VW4Si3 (I4/mcm)

The starting structure is a guess, made by putting other elements into another crystal's structure, and relaxing or resizing it with learned potentials.

Method
Structure relaxed by r2SCAN in our DFT code. Also run on that structure: the hybrid HSE06 (our DFT code). Relaxed separately: PBEsol (our DFT code) and the machine-learned potential MACE-MPA-0.

Computing times, on virtual CPUs of a shared AMD EPYC server
Method | k-points | One run
r2SCAN (our DFT code) | 7×7×7 | 66 s on 2 CPUs
r2SCAN (VASP) | 7×7×7 | not given
PBEsol (our DFT code) | 7×7×7 | 75 s on 1 CPU
HSE06 (our DFT code) | 7×7×7 | 60 s on 16 CPUs
HISS (our DFT code) | 7×7×7 | 65 s on 16 CPUs
MACE-MPA-0 | n/a | under 1 s on 1 CPU
One run is the wall time to compute the 16-atom cell from scratch, at fixed geometry with those k-points, plus any analysis of its bands, orbitals and charges, which differs between methods.

HSE06 tends to make a metal's bands too wide and its moments too large, so a GGA is often nearer to measurement. The density of states is a broadened average over interpolated bands, and can be 20% or more from the value at the Fermi level itself.

Structure
The crystal is tetragonal, I4/mcm (No. 140), with a = 9.608 Å, c = 4.820 Å. Its sites are Si 4a (0, 0, 1/4), 8h (0.337, 0.163, 0); V 4b (0, 1/2, 1/4); W 16k (0.078, 0.225, 0).

Stability
At 0 K, PBEsol finds no imaginary vibration at the zone centre.

Properties
Property | Method and value
Formation energy (eV/atom) | r2SCAN gives −0.300, PBEsol gives −0.361, MACE-MPA-0 gives −0.287
Volume per atom (Å³) | r2SCAN gives 13.91, PBEsol gives 13.80, MACE-MPA-0 gives 14.03
Bulk modulus (GPa) | PBEsol gives 274, MACE-MPA-0 gives 293
Density of states within 0.4 eV of E_F (states/eV per atom) | r2SCAN gives 0.50, HSE06 gives 0.39, PBEsol gives 0.54
Shear modulus (GPa) | PBEsol gives 141, MACE-MPA-0 gives 107
Debye temperature from elasticity (K) | PBEsol gives 454, MACE-MPA-0 gives 399
Highest phonon at Γ (cm⁻¹) | PBEsol gives 517, MACE-MPA-0 gives 415

It has no band gap in r2SCAN, and the states at the Fermi level are mainly W d and V d. It has none in HSE06 or HISS either.